Relaxed structures from a DFT study of these cases:
- MoO2Cl2 adsorbed on a full inhibitor layer of hexanethiol (bound by HexSH + OH* → C6H13S* + H2O; 4.5 per nm²) on amorphous Al2O3 with 7.2 OH per nm²
- the reaction [C6H13S]* + MoO2Cl2 → Cl* + [C6H13S]MoO2Cl at a full inhibitor layer of hexanethiol (bound by HexSH + OH* → C6H13S* + H2O; 4.5 per nm²) on amorphous Al2O3 with 7.2 OH per nm²
- the reaction O-H* + MoO2Cl2 → O-MoO2Cl* + HCl at a full inhibitor layer of hexanethiol (bound by HexSH + OH* → C6H13S* + H2O; 4.5 per nm²) on amorphous Al2O3 with 7.2 OH per nm²
- MoO2Cl2 adsorbed on a full inhibitor layer of hexanethiol (bound by HexSH + OH* → C6H13S* + H2O; 4.5 per nm²), less one molecule per cell, on amorphous Al2O3 with 7.2 OH per nm²
- the reaction [C6H13S]* + MoO2Cl2 → Cl* + [C6H13S]MoO2Cl at a full inhibitor layer of hexanethiol (bound by HexSH + OH* → C6H13S* + H2O; 4.5 per nm²), less one molecule per cell, on amorphous Al2O3 with 7.2 OH per nm²
- the reaction O-H* + MoO2Cl2 → O-MoO2Cl* + HCl at a full inhibitor layer of hexanethiol (bound by HexSH + OH* → C6H13S* + H2O; 4.5 per nm²), less one molecule per cell, on amorphous Al2O3 with 7.2 OH per nm²

They can include metastable forms and reference structures, such as a clean host or a free molecule. Learned potentials proposed many of the starting structures, and made any amorphous part.

A slab (Al36C30Cl2H74MoO58S5), relaxed in r2SCAN+rVV10 with the first 52 atoms held:
206
Lattice="10.3634 0 0 -0.0736 10.699 0 0 0 35" pbc="T T F"
H 0.559 4.656 6
H 9.607 0.713 6.199
H 5.632 10.403 6.731
O 0.467 5.129 6.829
O 9.748 10.666 6.761
H 9.216 6.821 7.071
O 5.081 10.394 7.52
H 5.85 3.325 7.611
H 1.074 0.032 7.696
O 8.667 6.339 7.703
O 9.895 2.857 7.856
O 7.309 9.059 7.923
O 7.394 1.112 8.008
O 5.21 2.731 8.013
O 2.407 3.369 8.13
Al 9.449 4.684 8.081
Al 1.776 5.05 8.104
O 2.843 6.349 8.106
Al 8.641 10.293 8.097
O 1.708 0.529 8.281
Al 1.059 2.227 8.485
Al 5.694 1.061 8.626
O 7.882 4.029 8.639
O 9.609 8.793 8.656
Al 8.473 2.212 8.85
Al 5.698 9.097 8.78
Al 8.071 7.672 8.858
O 3.776 9.044 9.201
Al 3.864 3.176 9.336
O 0.419 4.942 9.326
O 9.387 0.712 9.424
Al 3.141 7.388 9.432
O 4.031 1.361 9.509
O 6.329 7.542 9.528
Al 2.936 10.63 9.5
O 5.972 10.427 9.972
Al 6.879 4.149 10.114
O 0.801 2.328 10.245
O 5.134 4.168 10.174
Al 10.305 8.272 10.16
O 1.593 7.613 10.329
O 9.011 7.104 10.36
O 7.605 2.534 10.503
O 2.728 4.054 10.619
Al 0.226 0.58 10.739
O 4.096 6.629 10.674
Al 0.954 4.024 10.781
O 1.936 10.629 10.955
O 7.274 5.504 11.122
Al 5.875 6.843 11.183
O 9.971 9.604 11.252
Al 4.009 4.947 11.604
Al 8.887 5.924 11.702
Al 5.9 10.116 11.651
O 10.04 4.535 11.93
Al 8.071 1.852 12.079
Al 1.993 7.25 12.065
O 9.767 1.294 12.227
O 6.405 8.453 12.199
O 6.846 0.664 12.534
O 2.479 5.647 12.574
O 5.225 5.991 12.621
O 4.425 10.522 12.598
O 4.546 3.559 12.718
O 0.334 7.449 12.719
Al 2.573 10.418 12.676
Al 10.094 9.109 12.903
O 2.8 8.537 12.999
O 7.756 3.175 13.191
O 2.333 1.411 13.358
O 8.603 5.96 13.473
O 0.913 10.181 13.553
Al 0.413 1.179 13.749
Al 6.072 3.377 13.72
Al 3.529 2.606 13.822
Al 9.487 4.361 13.813
Al 7.09 8.432 13.907
Al 5.557 0.369 13.99
O 8.843 8.565 13.986
O 0.224 2.922 14.307
Al 2.211 5.336 14.31
Al 5.159 6.124 14.33
O 5.137 1.984 14.467
Al 9.812 6.967 14.481
H 1.138 3.262 14.627
O 0.496 5.501 14.552
O 6.762 10.021 14.664
O 2.622 3.735 14.762
Al 2.911 8.245 14.762
O 9.434 0.872 14.948
O 6.034 4.688 14.863
O 3.489 6.545 14.884
O 6.409 7.185 14.915
O 8.628 4.133 15.455
Al 8.096 0.018 15.72
Al 7.458 5.507 15.694
S 4.113 9.911 15.694
Al 9.206 2.503 15.874
S 0.983 8.298 15.91
O 8.809 6.677 16.017
H 1.998 0.088 16.281
O 7.59 1.659 16.281
H 3.282 1.312 16.388
C 3.009 0.281 16.632
H 8.649 7.459 16.588
H 1.623 4.128 17.022
H 7.143 1.884 17.121
H 0.963 6.248 17.172
H 2.47 7.141 17.442
C 1.381 7.231 17.379
S 8.079 9.38 17.446
H 5.546 7.657 17.451
S 0.246 2.226 17.559
S 6.08 5.375 17.656
C 1.04 3.839 17.898
C 3.157 0.023 18.119
H 5.3 0.26 18.141
H 0.249 4.571 18.069
C 5.853 7.063 18.315
H 3.039 9.643 18.304
H 2.279 0.465 18.601
H 8.676 0.71 18.649
H 4.399 1.698 18.594
H 6.826 7.432 18.629
C 0.8 7.836 18.648
H 10.075 7.878 18.551
C 4.43 0.608 18.713
O 6.941 2.625 18.67
H 1.145 8.869 18.743
H 9.877 10.215 18.835
C 8.796 10.353 18.828
H 2.736 3.007 18.932
C 1.937 3.731 19.121
H 2.443 4.694 19.252
H 4.205 8.013 19.295
H 4.177 6.266 19.43
C 4.841 7.135 19.457
Mo 6.794 3.992 19.681
Cl 8.501 5.646 19.691
H 0.749 6.06 19.87
C 1.157 7.071 19.921
H 2.242 6.967 20.01
C 8.161 9.922 20.132
H 7.09 10.139 20.082
C 4.632 0.263 20.188
O 5.196 4.133 20.201
H 8.25 8.836 20.256
H 4.934 9.937 20.279
H 0.895 2.313 20.368
C 1.188 3.369 20.399
H 0.245 3.928 20.439
H 5.419 0.91 20.592
H 2.867 1.327 20.815
C 5.481 7.253 20.836
H 2.608 10.289 20.808
H 6.08 8.169 20.877
H 6.194 6.44 21.002
H 9.915 7.989 21.014
C 3.384 0.395 21.054
H 8.858 1.018 21.138
C 0.613 7.768 21.164
H 1.114 8.738 21.281
C 8.77 10.639 21.329
H 9.815 10.334 21.455
H 2.97 3.181 21.617
Cl 7.704 3.322 21.695
C 1.981 3.651 21.667
H 2.176 4.727 21.73
H 3.714 8.029 21.792
H 3.931 6.293 21.96
C 4.469 7.249 21.968
H 0.206 6.028 22.35
C 0.762 6.967 22.45
H 7.032 0.004 22.484
C 3.712 0.355 22.539
H 1.811 6.693 22.591
C 7.994 10.356 22.607
H 4.335 1.208 22.82
H 7.931 9.27 22.757
H 4.193 10.147 22.796
H 1.098 2.105 22.865
C 1.253 3.19 22.921
H 0.249 3.631 22.937
H 2.811 0.38 23.156
C 5.111 7.462 23.333
H 5.662 8.409 23.327
H 5.859 6.678 23.5
H 9.576 7.975 23.587
H 8.697 1.387 23.71
C 0.275 7.732 23.671
C 8.665 0.301 23.849
H 0.82 8.674 23.782
H 9.632 10.675 23.959
H 3.001 3.123 24.203
C 1.994 3.547 24.201
H 2.093 4.631 24.297
H 3.346 8.242 24.321
H 3.575 6.506 24.527
C 4.099 7.463 24.469
H 0.414 7.158 24.588
H 6.84 0.282 25.016
H 1.473 3.181 25.088
C 7.806 10.657 25.107
H 7.801 9.578 25.28
H 4.577 7.64 25.434
H 8.302 0.435 25.993

A slab (Al36C30Cl2H74MoO58S5), relaxed in r2SCAN+rVV10 with the first 52 atoms held:
206
Lattice="10.3634 0 0 -0.0736 10.699 0 0 0 35" pbc="T T F"
H 0.559 4.656 6
H 9.607 0.713 6.199
H 5.632 10.403 6.731
O 0.467 5.129 6.829
O 9.748 10.666 6.761
H 9.216 6.821 7.071
O 5.081 10.394 7.52
H 5.85 3.325 7.611
H 1.074 0.032 7.696
O 8.667 6.339 7.703
O 9.895 2.857 7.856
O 7.309 9.059 7.923
O 7.394 1.112 8.008
O 5.21 2.731 8.013
O 2.407 3.369 8.13
Al 9.449 4.684 8.081
Al 1.776 5.05 8.104
O 2.843 6.349 8.106
Al 8.641 10.293 8.097
O 1.708 0.529 8.281
Al 1.059 2.227 8.485
Al 5.694 1.061 8.626
O 7.882 4.029 8.639
O 9.609 8.793 8.656
Al 8.473 2.212 8.85
Al 5.698 9.097 8.78
Al 8.071 7.672 8.858
O 3.776 9.044 9.201
Al 3.864 3.176 9.336
O 0.419 4.942 9.326
O 9.387 0.712 9.424
Al 3.141 7.388 9.432
O 4.031 1.361 9.509
O 6.329 7.542 9.528
Al 2.936 10.63 9.5
O 5.972 10.427 9.972
Al 6.879 4.149 10.114
O 0.801 2.328 10.245
O 5.134 4.168 10.174
Al 10.305 8.272 10.16
O 1.593 7.613 10.329
O 9.011 7.104 10.36
O 7.605 2.534 10.503
O 2.728 4.054 10.619
Al 0.226 0.58 10.739
O 4.096 6.629 10.674
Al 0.954 4.024 10.781
O 1.936 10.629 10.955
O 7.274 5.504 11.122
Al 5.875 6.843 11.183
O 9.971 9.604 11.252
Al 4.009 4.947 11.604
Al 5.875 10.14 11.645
Al 8.897 5.907 11.689
O 10.037 4.494 11.927
Al 8.06 1.87 12.085
Al 1.974 7.246 12.064
O 6.396 8.494 12.153
O 9.752 1.289 12.256
O 6.823 0.695 12.52
O 2.455 5.637 12.56
O 5.24 5.967 12.634
O 4.421 10.551 12.621
O 4.54 3.579 12.747
O 0.304 7.425 12.695
Al 2.572 10.402 12.684
Al 10.066 9.081 12.897
O 2.797 8.525 12.997
O 7.743 3.193 13.21
O 2.339 1.391 13.387
O 8.584 5.9 13.433
O 0.898 10.154 13.534
Al 0.421 1.144 13.766
Al 3.531 2.604 13.833
Al 6.068 3.479 13.751
Al 9.458 4.307 13.806
Al 7.013 8.539 13.883
O 8.78 8.538 13.948
Al 5.581 0.44 13.986
Al 2.171 5.328 14.291
O 0.244 2.869 14.36
Al 5.166 6.209 14.35
Al 9.702 6.917 14.448
O 5.164 2.049 14.508
H 1.188 3.232 14.619
O 0.452 5.481 14.56
O 6.808 10.152 14.686
O 2.585 3.721 14.76
Al 2.932 8.222 14.762
O 3.435 6.505 14.881
O 6.039 7.561 14.863
O 6.078 4.79 14.953
O 9.53 0.801 15.079
O 8.701 3.993 15.481
S 4.072 9.95 15.667
S 0.901 8.298 15.81
Al 8.065 10.669 15.803
O 8.616 6.598 15.945
Al 9.359 2.429 15.964
Al 7.51 5.169 16.014
H 3.112 1.336 16.271
O 7.753 1.602 16.481
H 8.425 7.387 16.507
H 1.935 10.683 16.547
C 3.036 0.323 16.675
H 1.316 4.301 16.903
H 0.813 6.275 17.094
H 7.187 1.89 17.203
C 1.133 7.286 17.326
H 3.147 6.517 17.482
H 3.055 8.25 17.535
S 8.061 9.222 17.49
H 5.576 0.283 17.731
S 0.273 2.321 17.789
C 1.126 3.935 17.911
C 2.553 7.343 17.883
S 6.647 4.907 18.029
H 0.416 7.702 18.037
H -0.011 9.814 18.043
C 3.468 0.308 18.134
H 4.923 1.893 18.052
H 3.096 3.118 18.164
C 4.875 0.84 18.366
H 0.454 4.633 18.418
H 8.786 5.952 18.53
C 9.387 9.931 18.542
H 3.321 9.991 18.534
H 9.28 0.304 18.635
H 2.936 4.787 18.637
H 2.739 0.912 18.684
C 2.432 3.817 18.68
C 7.897 5.705 19.117
H 7.422 0.912 19.353
C 2.625 7.351 19.405
H 4.621 8.155 19.351
H 7.466 6.65 19.458
H 4.563 6.43 19.59
H 6.63 2.429 19.727
C 5.339 0.717 19.811
H 2.101 6.481 19.823
H 2.096 8.235 19.785
H 8.736 3.904 19.936
C 4.072 7.366 19.884
H 9.673 8.244 19.861
C 9.397 9.303 19.923
C 6.695 1.377 20.029
C 2.271 3.419 20.144
H 5.322 10.354 20.086
H 2.048 2.349 20.228
C 8.274 4.83 20.3
H 8.383 9.329 20.339
H 0.99 10.078 20.412
H 4.597 1.163 20.483
H 4.404 3.382 20.494
H 1.398 3.938 20.564
H 10.144 5.817 20.721
H 7.365 4.532 20.838
H 10.094 0.384 20.936
C -0.015 10.042 20.856
C 3.498 3.771 20.977
H 3.615 4.861 20.98
C 9.219 5.552 21.254
H 6.269 8.28 21.337
C 4.215 7.584 21.383
C 7.206 1.286 21.459
H 8.171 1.788 21.573
H 6.102 6.539 21.584
H 8.769 6.503 21.565
H 3.789 8.559 21.645
H 7.33 0.245 21.772
C 5.668 7.512 21.833
H 3.621 6.837 21.924
H 0.369 8.351 22.119
H 6.503 1.754 22.154
H 9.975 3.763 22.19
C 0.061 9.398 22.234
H 3.47 2.18 22.427
C 3.421 3.276 22.414
C 9.565 4.735 22.492
H 0.773 1.478 22.619
H 9.419 9.376 22.675
H 2.442 3.537 22.83
H 2.027 10.074 22.753
H 5.508 3.644 22.89
H 1.133 5.602 22.87
H 5.777 7.643 22.913
O 4.554 10.577 22.91
H 8.644 4.514 23.046
C 1.022 10.099 23.19
C 4.516 3.859 23.298
H 4.424 4.947 23.364
C 0.193 5.435 23.414
C 0.717 0.843 23.506
H 10.175 6.431 23.667
H 10.061 0.905 23.896
H 1.075 9.526 24.122
H 1.391 1.27 24.252
H 4.474 3.457 24.312
H 0.827 3.645 24.463
Mo 4.822 10.256 24.533
C 0.464 4.65 24.69
Cl 7.038 10.233 24.92
Cl 3.845 8.309 25.098
H 9.914 4.542 25.281
H 1.212 5.141 25.316
O 4.182 0.807 25.392

A slab (Al36C30Cl2H74MoO58S5), relaxed in r2SCAN+rVV10 with the first 52 atoms held:
206
Lattice="10.3634 0 0 -0.0736 10.699 0 0 0 35" pbc="T T F"
H 0.559 4.656 6
H 9.607 0.713 6.199
H 5.632 10.403 6.731
O 0.467 5.129 6.829
O 9.748 10.666 6.761
H 9.216 6.821 7.071
O 5.081 10.394 7.52
H 5.85 3.325 7.611
H 1.074 0.032 7.696
O 8.667 6.339 7.703
O 9.895 2.857 7.856
O 7.309 9.059 7.923
O 7.394 1.112 8.008
O 5.21 2.731 8.013
O 2.407 3.369 8.13
Al 9.449 4.684 8.081
Al 1.776 5.05 8.104
O 2.843 6.349 8.106
Al 8.641 10.293 8.097
O 1.708 0.529 8.281
Al 1.059 2.227 8.485
Al 5.694 1.061 8.626
O 7.882 4.029 8.639
O 9.609 8.793 8.656
Al 8.473 2.212 8.85
Al 5.698 9.097 8.78
Al 8.071 7.672 8.858
O 3.776 9.044 9.201
Al 3.864 3.176 9.336
O 0.419 4.942 9.326
O 9.387 0.712 9.424
Al 3.141 7.388 9.432
O 4.031 1.361 9.509
O 6.329 7.542 9.528
Al 2.936 10.63 9.5
O 5.972 10.427 9.972
Al 6.879 4.149 10.114
O 0.801 2.328 10.245
O 5.134 4.168 10.174
Al 10.305 8.272 10.16
O 1.593 7.613 10.329
O 9.011 7.104 10.36
O 7.605 2.534 10.503
O 2.728 4.054 10.619
Al 0.226 0.58 10.739
O 4.096 6.629 10.674
Al 0.954 4.024 10.781
O 1.936 10.629 10.955
O 7.274 5.504 11.122
Al 5.875 6.843 11.183
O 9.971 9.604 11.252
Al 4.009 4.947 11.604
Al 8.886 5.924 11.701
Al 5.898 10.117 11.652
O 10.041 4.537 11.93
Al 8.07 1.851 12.08
Al 1.995 7.251 12.065
O 9.767 1.295 12.226
O 6.404 8.454 12.2
O 6.846 0.662 12.537
O 2.481 5.647 12.574
O 5.226 5.991 12.622
O 4.425 10.521 12.605
O 4.547 3.559 12.719
O 0.337 7.452 12.721
Al 2.574 10.419 12.676
Al 10.094 9.111 12.904
O 2.803 8.538 13
O 7.754 3.174 13.191
O 2.334 1.412 13.359
O 8.604 5.962 13.473
O 0.914 10.182 13.552
Al 0.414 1.18 13.748
Al 6.072 3.377 13.722
Al 3.53 2.606 13.823
Al 9.494 4.365 13.812
Al 7.091 8.433 13.908
Al 5.56 0.368 13.994
O 8.844 8.567 13.986
O 0.225 2.923 14.304
Al 2.214 5.336 14.31
Al 5.161 6.124 14.331
O 5.137 1.983 14.469
Al 9.818 6.97 14.479
H 1.137 3.261 14.628
O 0.499 5.501 14.551
O 6.764 10.02 14.668
O 2.626 3.736 14.764
Al 2.918 8.247 14.763
O 9.431 0.873 14.944
O 6.035 4.688 14.865
O 3.491 6.546 14.883
O 6.41 7.186 14.915
O 8.633 4.134 15.454
Al 8.098 0.018 15.724
Al 7.463 5.508 15.693
S 4.122 9.902 15.714
Al 9.208 2.504 15.867
S 0.984 8.299 15.9
O 8.812 6.679 16.016
H 2 0.071 16.3
O 7.594 1.66 16.286
H 3.271 1.313 16.351
C 3.013 0.288 16.632
H 8.654 7.457 16.594
H 1.644 4.12 17.038
H 7.163 1.876 17.136
H 0.975 6.249 17.165
C 1.385 7.236 17.37
H 2.474 7.157 17.437
S 0.263 2.209 17.536
H 5.536 7.646 17.476
S 8.08 9.38 17.454
S 6.097 5.367 17.656
C 1.066 3.811 17.911
C 3.17 0.093 18.127
H 0.278 4.54 18.107
H 4.758 1.535 18.19
C 5.863 7.05 18.331
H 2.952 9.734 18.366
H 10.07 7.859 18.543
H 5.227 10.585 18.459
H 2.339 0.638 18.592
H 6.836 7.428 18.637
C 0.795 7.837 18.638
C 4.495 0.596 18.693
H 8.656 0.71 18.672
O 7.017 2.62 18.692
H 1.122 8.877 18.729
H 2.795 2.986 18.896
H 9.827 10.194 18.916
C 8.749 10.35 18.863
C 1.971 3.669 19.126
H 2.443 4.642 19.307
H 4.172 6.252 19.415
H 4.261 8.004 19.374
C 4.865 7.095 19.484
Mo 6.825 3.994 19.682
Cl 8.561 5.622 19.652
H 0.796 6.051 19.845
C 1.17 7.076 19.907
H 2.257 7.009 20.002
C 8.063 9.931 20.146
H 6.996 10.174 20.076
C 4.426 0.862 20.196
O 5.213 4.103 20.169
H 0.992 2.15 20.309
H 8.128 8.843 20.269
H 3.701 1.662 20.369
C 1.225 3.22 20.381
H 0.252 3.727 20.415
H 5.39 1.252 20.543
H 3.073 9.88 20.655
C 5.515 7.118 20.863
H 6.262 6.324 20.959
H 6.087 8.046 20.973
H 9.898 7.961 20.986
H 4.774 9.614 20.991
C 3.976 10.36 21.052
H 8.769 1.006 21.189
C 0.594 7.739 21.155
H 1.09 8.707 21.315
C 8.669 10.623 21.36
H 9.71 10.303 21.484
H 2.945 3.013 21.684
Cl 7.701 3.382 21.731
C 1.962 3.497 21.683
H 2.163 4.571 21.761
H 3.706 7.705 21.872
H 4.059 5.986 21.951
C 4.52 6.98 22.002
H 0.167 5.953 22.259
C 0.717 6.889 22.412
C 3.81 0.04 22.508
H 6.857 10.687 22.511
H 2.954 0.714 22.598
H 1.765 6.612 22.567
C 7.887 10.324 22.63
H 0.969 1.966 22.822
H 7.811 9.235 22.759
H 4.678 0.555 22.928
C 1.166 3.043 22.901
H 0.181 3.524 22.884
H 3.538 9.86 23.127
C 5.16 7.183 23.369
H 5.587 8.193 23.418
H 6.003 6.489 23.476
H 9.5 7.853 23.544
C 0.194 7.6 23.653
H 8.617 1.326 23.765
H 0.74 8.532 23.828
C 8.568 0.237 23.884
H 9.53 10.591 23.986
H 2.859 2.89 24.249
C 1.868 3.35 24.215
H 2.001 4.429 24.336
H 3.335 7.674 24.437
H 3.774 5.967 24.505
H 0.299 6.979 24.545
C 4.179 6.982 24.515
H 6.747 0.231 25.061
H 1.298 2.987 25.073
C 7.707 10.582 25.138
H 7.679 9.499 25.286
H 4.652 7.143 25.485
H 8.218 0.331 26.032

A slab (Al36C30H74O56S5), relaxed in r2SCAN+rVV10 with the first 52 atoms held:
201
Lattice="10.3634 0 0 -0.0736 10.699 0 0 0 32.5" pbc="T T F"
H 0.559 4.656 6
H 9.607 0.713 6.199
H 5.632 10.403 6.731
O 0.467 5.129 6.829
O 9.748 10.666 6.761
H 9.216 6.821 7.071
O 5.081 10.394 7.52
H 5.85 3.325 7.611
H 1.074 0.032 7.696
O 8.667 6.339 7.703
O 9.895 2.857 7.856
O 7.309 9.059 7.923
O 7.394 1.112 8.008
O 5.21 2.731 8.013
O 2.407 3.369 8.13
Al 9.449 4.684 8.081
Al 1.776 5.05 8.104
O 2.843 6.349 8.106
Al 8.641 10.293 8.097
O 1.708 0.529 8.281
Al 1.059 2.227 8.485
Al 5.694 1.061 8.626
O 7.882 4.029 8.639
O 9.609 8.793 8.656
Al 8.473 2.212 8.85
Al 5.698 9.097 8.78
Al 8.071 7.672 8.858
O 3.776 9.044 9.201
Al 3.864 3.176 9.336
O 0.419 4.942 9.326
O 9.387 0.712 9.424
Al 3.141 7.388 9.432
O 4.031 1.361 9.509
O 6.329 7.542 9.528
Al 2.936 10.63 9.5
O 5.972 10.427 9.972
Al 6.879 4.149 10.114
O 0.801 2.328 10.245
O 5.134 4.168 10.174
Al 10.305 8.272 10.16
O 1.593 7.613 10.329
O 9.011 7.104 10.36
O 7.605 2.534 10.503
O 2.728 4.054 10.619
Al 0.226 0.58 10.739
O 4.096 6.629 10.674
Al 0.954 4.024 10.781
O 1.936 10.629 10.955
O 7.274 5.504 11.122
Al 5.875 6.843 11.183
O 9.971 9.604 11.252
Al 4.009 4.947 11.604
Al 5.87 10.142 11.647
Al 8.896 5.91 11.687
O 10.036 4.493 11.926
Al 8.053 1.868 12.085
Al 1.972 7.25 12.067
O 6.394 8.496 12.154
O 9.748 1.289 12.255
O 6.818 0.692 12.524
O 2.453 5.639 12.557
O 5.243 5.961 12.631
O 4.417 10.546 12.633
O 4.536 3.578 12.75
O 0.301 7.425 12.689
Al 2.567 10.398 12.684
Al 10.062 9.078 12.898
O 2.799 8.524 13.008
O 7.731 3.194 13.201
O 2.338 1.385 13.387
O 8.583 5.904 13.427
O 0.895 10.153 13.533
Al 0.414 1.14 13.764
Al 3.528 2.598 13.832
Al 6.063 3.479 13.753
Al 9.463 4.312 13.795
Al 7.011 8.548 13.887
Al 5.576 0.434 13.998
O 8.776 8.535 13.95
Al 2.167 5.33 14.287
Al 5.169 6.209 14.345
O 0.249 2.866 14.361
O 5.158 2.046 14.513
Al 9.693 6.917 14.451
H 1.2 3.231 14.608
O 0.448 5.482 14.558
O 2.577 3.719 14.747
O 6.812 10.159 14.695
Al 2.957 8.211 14.772
O 3.442 6.491 14.879
O 6.014 7.579 14.854
O 6.073 4.793 14.961
O 9.53 0.802 15.086
O 8.704 3.996 15.45
S 4.085 9.923 15.732
S 0.916 8.282 15.805
Al 8.056 10.69 15.828
Al 9.369 2.444 15.949
O 8.584 6.59 15.943
Al 7.507 5.133 16.026
H 1.988 0.283 16.088
H 3.37 1.308 16.523
O 7.759 1.632 16.477
H 8.401 7.369 16.519
C 2.945 0.304 16.608
H 1.591 4.089 16.862
H 0.602 6.281 17.08
H 7.183 2 17.155
C 1.063 7.239 17.311
H 2.959 6.205 17.429
S 8 9.219 17.488
H 3.1 7.928 17.657
S 0.168 2.399 17.845
C 1.339 3.81 17.884
C 2.467 7.066 17.888
H 0.418 7.749 18.029
S 6.778 4.703 18.068
H 2.152 9.666 18.124
C 2.683 10.619 18.067
H 3.129 2.653 18.206
H 9.017 5.611 18.317
H 9.897 10.517 18.314
H 0.813 4.641 18.357
H 2.064 0.661 18.479
H 3.282 4.351 18.562
H 4.619 9.78 18.559
C 2.606 3.495 18.666
H 4.574 0.806 18.82
C 9.087 9.954 18.78
C 3.943 10.563 18.92
C 8.288 5.186 19.011
H 7.892 0.941 19.204
H 9.534 9.112 19.315
H 8.728 4.272 19.417
C 2.405 6.902 19.401
C 8.359 0.11 19.746
H 4.314 5.92 19.665
H 1.785 6.035 19.652
H 7.445 7.043 19.691
H 1.875 7.766 19.823
H 4.372 7.651 19.858
C 2.376 3.223 20.146
C 7.981 6.184 20.112
C 3.759 6.769 20.08
H 9.891 7.165 20.079
H 7.466 10.203 20.147
H 1.787 2.305 20.268
C 3.609 10.324 20.391
H 9.897 1.409 20.482
H 3.024 9.403 20.481
H 4.289 2.315 20.552
H 1.757 4.028 20.566
H 3.028 0.427 20.751
H 4.25 4.037 20.824
H 7.305 5.723 20.838
C 9.252 6.653 20.808
C 9.198 0.671 20.888
H 5.472 9.41 20.936
C 3.664 3.121 20.953
H 9.83 5.787 21.15
H 5.508 0.441 21.173
C 4.835 10.23 21.288
H 9.733 10.572 21.332
H 7.597 1.968 21.516
H 10.116 3.363 21.574
C 3.602 6.614 21.587
H 8.395 8.437 21.668
H 2.983 5.733 21.792
H 0.501 8.637 21.907
C 8.332 1.296 21.978
H 5.47 5.608 21.996
H 3.033 7.467 21.972
C 8.996 7.576 21.992
H 5.565 7.358 22.138
H 8.684 4.072 22.32
C 4.925 6.494 22.327
C 3.412 2.881 22.437
H 7.75 0.502 22.462
C 9.56 3.446 22.511
H 2.835 1.957 22.554
C 10.281 8.07 22.644
H 8.388 7.047 22.737
H 2.77 3.679 22.826
C 4.494 10.02 22.758
H 5.364 2.036 22.881
H 0.537 7.207 22.915
H 3.942 9.092 22.907
C 9.13 2.076 23.022
H 3.948 0.135 23.138
H 5.23 3.755 23.235
H 10.197 3.971 23.228
H 10.011 1.493 23.314
C 4.691 2.807 23.263
H 4.78 6.413 23.406
H 5.395 9.973 23.375
H 9.39 9.782 23.633
H 8.53 2.201 23.928
C 10.029 8.929 23.875
H 4.48 2.576 24.309
H 0.596 9.318 24.294
H 9.525 8.353 24.654
